Relaxed structures from a DFT study of the solute Mn on the (110) surface of Mo (Im-3m); unreconstructed, with the step along [1-11], on the vicinal (5 4 -1) surface with terraces 11.5 Å wide, one Mn per 8.1 Å of step

They can include metastable forms, forms that only their symmetry keeps from distorting, and reference structures, such as a clean host or a free molecule. Many lattices were held, and may come from another functional.

A slab (1 Mn and 68 Mo atoms, net moment 2.4 μB), relaxed in PBEsol with the first 33 atoms held:
69
Lattice="8.1268 0 0 0 11.7039 0 0 0 24.6" pbc="T T F"
Mo 0.903 7.524 5.491
Mo 3.612 7.524 5.491
Mo 6.321 7.524 5.491
Mo 1.806 10.032 5.973
Mo 4.515 10.032 5.973
Mo 7.224 10.032 5.973
Mo 0 0.836 6.456
Mo 2.709 0.836 6.456
Mo 5.418 0.836 6.456
Mo 0.903 3.344 6.939
Mo 3.612 3.344 6.939
Mo 6.321 3.344 6.939
Mo 1.806 5.852 7.421
Mo 4.515 5.852 7.421
Mo 7.224 5.852 7.421
Mo 0 8.36 7.904
Mo 2.709 8.36 7.904
Mo 5.418 8.36 7.904
Mo 0.903 10.868 8.387
Mo 3.612 10.868 8.387
Mo 6.321 10.868 8.387
Mo 1.806 1.672 8.869
Mo 4.515 1.672 8.869
Mo 7.224 1.672 8.869
Mo 0 4.18 9.352
Mo 2.709 4.18 9.352
Mo 5.418 4.18 9.352
Mo 0.903 6.688 9.835
Mo 3.612 6.688 9.835
Mo 6.321 6.688 9.835
Mo 1.806 9.196 10.317
Mo 4.515 9.196 10.317
Mo 7.224 9.196 10.317
Mo 2.708 0.007 10.793
Mo 5.415 0.004 10.791
Mo 8.126 0.005 10.795
Mo 0.884 2.529 11.26
Mo 3.59 2.523 11.265
Mo 6.299 2.526 11.261
Mo 4.478 5.048 11.789
Mo 7.187 5.049 11.79
Mo 1.768 5.053 11.789
Mo 2.672 7.543 12.276
Mo 5.379 7.546 12.272
Mo 8.085 7.546 12.279
Mo 0.898 10.037 12.715
Mo 3.602 10.042 12.733
Mo 6.322 10.043 12.745
Mo 1.792 0.831 13.222
Mo 4.511 0.831 13.208
Mo 7.215 0.849 13.192
Mo 2.675 3.355 13.689
Mo 5.384 3.356 13.691
Mo 8.098 3.359 13.692
Mo 0.902 5.882 14.225
Mo 3.607 5.886 14.225
Mo 6.325 5.879 14.224
Mo 1.806 8.411 14.564
Mo 4.535 8.388 14.576
Mo 7.229 8.369 14.575
Mn 8.114 10.909 14.979
Mo 2.721 10.91 15.054
Mo 5.396 10.878 15.051
Mo 6.355 1.637 15.484
Mo 0.946 1.672 15.519
Mo 3.628 1.651 15.515
Mo 1.796 4.1 15.921
Mo 4.52 4.089 15.908
Mo 7.234 4.095 15.918

A slab (1 Mn and 68 Mo atoms, net moment 1.5 μB), relaxed in PBEsol with the first 33 atoms held:
69
Lattice="8.1268 0 0 0 11.7039 0 0 0 24.6" pbc="T T F"
Mo 0.903 7.524 5.491
Mo 3.612 7.524 5.491
Mo 6.321 7.524 5.491
Mo 1.806 10.032 5.973
Mo 4.515 10.032 5.973
Mo 7.224 10.032 5.973
Mo 0 0.836 6.456
Mo 2.709 0.836 6.456
Mo 5.418 0.836 6.456
Mo 0.903 3.344 6.939
Mo 3.612 3.344 6.939
Mo 6.321 3.344 6.939
Mo 1.806 5.852 7.421
Mo 4.515 5.852 7.421
Mo 7.224 5.852 7.421
Mo 0 8.36 7.904
Mo 2.709 8.36 7.904
Mo 5.418 8.36 7.904
Mo 0.903 10.868 8.387
Mo 3.612 10.868 8.387
Mo 6.321 10.868 8.387
Mo 1.806 1.672 8.869
Mo 4.515 1.672 8.869
Mo 7.224 1.672 8.869
Mo 0 4.18 9.352
Mo 2.709 4.18 9.352
Mo 5.418 4.18 9.352
Mo 0.903 6.688 9.835
Mo 3.612 6.688 9.835
Mo 6.321 6.688 9.835
Mo 1.806 9.196 10.317
Mo 4.515 9.196 10.317
Mo 7.224 9.196 10.317
Mo -0.001 0.003 10.801
Mo 2.707 0.003 10.798
Mo 5.416 0.003 10.799
Mo 0.883 2.527 11.261
Mo 3.591 2.522 11.262
Mo 6.3 2.524 11.262
Mo 1.759 5.05 11.777
Mo 4.471 5.048 11.783
Mo 7.194 5.049 11.785
Mo 2.663 7.532 12.276
Mo 5.384 7.54 12.273
Mo 8.09 7.538 12.273
Mo 0.894 10.03 12.741
Mo 3.599 10.031 12.74
Mo 6.314 10.027 12.735
Mo 1.802 0.84 13.22
Mo 4.511 0.836 13.215
Mo 7.222 0.838 13.217
Mo 2.668 3.374 13.675
Mo 5.386 3.364 13.685
Mo 8.094 3.376 13.683
Mn 0.916 5.872 14.135
Mo 3.598 5.882 14.207
Mo 6.331 5.878 14.196
Mo 7.261 8.347 14.577
Mo 1.826 8.351 14.569
Mo 4.534 8.364 14.575
Mo 8.121 10.89 15.045
Mo 2.694 10.886 15.058
Mo 5.405 10.895 15.051
Mo 0.938 1.703 15.519
Mo 3.621 1.685 15.511
Mo 6.343 1.689 15.501
Mo 4.516 4.122 15.902
Mo 1.81 4.164 15.858
Mo 7.241 4.159 15.881

A slab (1 Mn and 68 Mo atoms, net moment 2.4 μB), relaxed in PBEsol with the first 33 atoms held:
69
Lattice="8.1268 0 0 0 11.7039 0 0 0 24.6" pbc="T T F"
Mo 0.903 7.524 5.491
Mo 3.612 7.524 5.491
Mo 6.321 7.524 5.491
Mo 1.806 10.032 5.973
Mo 4.515 10.032 5.973
Mo 7.224 10.032 5.973
Mo 0 0.836 6.456
Mo 2.709 0.836 6.456
Mo 5.418 0.836 6.456
Mo 0.903 3.344 6.939
Mo 3.612 3.344 6.939
Mo 6.321 3.344 6.939
Mo 1.806 5.852 7.421
Mo 4.515 5.852 7.421
Mo 7.224 5.852 7.421
Mo 0 8.36 7.904
Mo 2.709 8.36 7.904
Mo 5.418 8.36 7.904
Mo 0.903 10.868 8.387
Mo 3.612 10.868 8.387
Mo 6.321 10.868 8.387
Mo 1.806 1.672 8.869
Mo 4.515 1.672 8.869
Mo 7.224 1.672 8.869
Mo 0 4.18 9.352
Mo 2.709 4.18 9.352
Mo 5.418 4.18 9.352
Mo 0.903 6.688 9.835
Mo 3.612 6.688 9.835
Mo 6.321 6.688 9.835
Mo 1.806 9.196 10.317
Mo 4.515 9.196 10.317
Mo 7.224 9.196 10.317
Mo 2.706 0.005 10.797
Mo 5.413 0.008 10.798
Mo 8.124 0.004 10.795
Mo 0.879 2.523 11.26
Mo 3.589 2.527 11.266
Mo 6.302 2.529 11.267
Mo 7.187 5.048 11.788
Mo 1.768 5.05 11.791
Mo 4.482 5.054 11.78
Mo 2.674 7.544 12.273
Mo 5.379 7.541 12.275
Mo 8.093 7.544 12.274
Mo 0.891 10.038 12.732
Mo 3.6 10.039 12.734
Mo 6.312 10.037 12.736
Mo 1.796 0.839 13.216
Mo 4.512 0.835 13.209
Mo 7.217 0.842 13.212
Mo 2.694 3.345 13.653
Mo 5.389 3.362 13.693
Mo 8.111 3.365 13.703
Mo 0.899 5.89 14.215
Mo 3.596 5.851 14.221
Mo 6.321 5.877 14.221
Mo 1.822 8.379 14.579
Mo 4.534 8.376 14.572
Mo 7.24 8.377 14.58
Mo 2.698 10.89 15.045
Mo 5.409 10.9 15.052
Mo 8.121 10.901 15.06
Mo 0.899 1.652 15.509
Mo 3.608 1.707 15.497
Mo 6.335 1.682 15.509
Mn 1.839 4.092 15.857
Mo 4.52 4.119 15.915
Mo 7.213 4.101 15.903

A slab (1 Mn and 69 Mo atoms, net moment 3.4 μB), relaxed in PBEsol with the first 33 atoms held:
70
Lattice="8.1268 0 0 0 11.7039 0 0 0 24.6" pbc="T T F"
Mo 0.903 7.524 5.491
Mo 3.612 7.524 5.491
Mo 6.321 7.524 5.491
Mo 1.806 10.032 5.973
Mo 4.515 10.032 5.973
Mo 7.224 10.032 5.973
Mo 0 0.836 6.456
Mo 2.709 0.836 6.456
Mo 5.418 0.836 6.456
Mo 0.903 3.344 6.939
Mo 3.612 3.344 6.939
Mo 6.321 3.344 6.939
Mo 1.806 5.852 7.421
Mo 4.515 5.852 7.421
Mo 7.224 5.852 7.421
Mo 0 8.36 7.904
Mo 2.709 8.36 7.904
Mo 5.418 8.36 7.904
Mo 0.903 10.868 8.387
Mo 3.612 10.868 8.387
Mo 6.321 10.868 8.387
Mo 1.806 1.672 8.869
Mo 4.515 1.672 8.869
Mo 7.224 1.672 8.869
Mo 0 4.18 9.352
Mo 2.709 4.18 9.352
Mo 5.418 4.18 9.352
Mo 0.903 6.688 9.835
Mo 3.612 6.688 9.835
Mo 6.321 6.688 9.835
Mo 1.806 9.196 10.317
Mo 4.515 9.196 10.317
Mo 7.224 9.196 10.317
Mo 2.708 0.007 10.798
Mo 5.414 0.006 10.799
Mo 8.123 0.003 10.801
Mo 0.882 2.528 11.268
Mo 3.59 2.526 11.265
Mo 6.302 2.525 11.271
Mo 1.764 5.047 11.781
Mo 4.487 5.041 11.769
Mo 7.193 5.052 11.793
Mo 2.671 7.549 12.267
Mo 5.386 7.551 12.267
Mo 8.091 7.554 12.278
Mo 0.886 10.05 12.73
Mo 3.599 10.041 12.74
Mo 6.303 10.033 12.741
Mo 1.804 0.841 13.218
Mo 4.51 0.839 13.218
Mo 7.218 0.839 13.217
Mo 2.677 3.359 13.695
Mo 5.395 3.351 13.692
Mo 8.093 3.358 13.699
Mo 3.642 5.865 14.164
Mo 6.333 5.883 14.219
Mo 0.9 5.891 14.258
Mo 1.811 8.397 14.61
Mo 4.513 8.37 14.621
Mo 7.228 8.374 14.596
Mo 2.712 10.89 15.07
Mo 5.4 10.886 15.059
Mo 8.122 10.899 15.051
Mo 0.92 1.664 15.521
Mo 3.631 1.682 15.529
Mo 6.329 1.689 15.519
Mo 7.217 4.112 15.932
Mo 4.492 4.162 15.931
Mo 1.803 4.124 15.952
Mn 2.683 6.606 16.337

A slab (1 Mn and 69 Mo atoms, net moment 3.1 μB), relaxed in PBEsol with the first 33 atoms held:
70
Lattice="8.1268 0 0 0 11.7039 0 0 0 24.6" pbc="T T F"
Mo 0.903 7.524 5.491
Mo 3.612 7.524 5.491
Mo 6.321 7.524 5.491
Mo 1.806 10.032 5.973
Mo 4.515 10.032 5.973
Mo 7.224 10.032 5.973
Mo 0 0.836 6.456
Mo 2.709 0.836 6.456
Mo 5.418 0.836 6.456
Mo 0.903 3.344 6.939
Mo 3.612 3.344 6.939
Mo 6.321 3.344 6.939
Mo 1.806 5.852 7.421
Mo 4.515 5.852 7.421
Mo 7.224 5.852 7.421
Mo 0 8.36 7.904
Mo 2.709 8.36 7.904
Mo 5.418 8.36 7.904
Mo 0.903 10.868 8.387
Mo 3.612 10.868 8.387
Mo 6.321 10.868 8.387
Mo 1.806 1.672 8.869
Mo 4.515 1.672 8.869
Mo 7.224 1.672 8.869
Mo 0 4.18 9.352
Mo 2.709 4.18 9.352
Mo 5.418 4.18 9.352
Mo 0.903 6.688 9.835
Mo 3.612 6.688 9.835
Mo 6.321 6.688 9.835
Mo 1.806 9.196 10.317
Mo 4.515 9.196 10.317
Mo 7.224 9.196 10.317
Mo -0.001 0.006 10.792
Mo 2.709 0.005 10.795
Mo 5.414 0.002 10.792
Mo 0.886 2.529 11.26
Mo 3.592 2.528 11.26
Mo 6.301 2.523 11.262
Mo 4.485 5.049 11.79
Mo 1.772 5.052 11.787
Mo 7.189 5.053 11.789
Mo 2.689 7.538 12.25
Mo 8.094 7.545 12.272
Mo 5.393 7.551 12.276
Mo 0.894 10.043 12.716
Mo 3.608 10.036 12.73
Mo 6.305 10.042 12.732
Mo 1.801 0.85 13.212
Mo 4.502 0.833 13.212
Mo 7.208 0.859 13.192
Mo 2.676 3.359 13.688
Mo 5.381 3.358 13.691
Mo 8.095 3.363 13.69
Mo 0.905 5.881 14.222
Mo 3.617 5.888 14.212
Mo 6.33 5.887 14.227
Mo 1.834 8.37 14.585
Mo 4.546 8.39 14.595
Mo 7.255 8.382 14.625
Mo 2.684 10.884 15.105
Mo 5.389 10.881 15.077
Mo 8.097 10.912 15.069
Mo 0.95 1.676 15.528
Mo 3.633 1.658 15.525
Mo 6.346 1.661 15.496
Mo 1.815 4.107 15.916
Mo 4.526 4.105 15.912
Mo 7.223 4.102 15.918
Mn 0.915 9.332 16.707
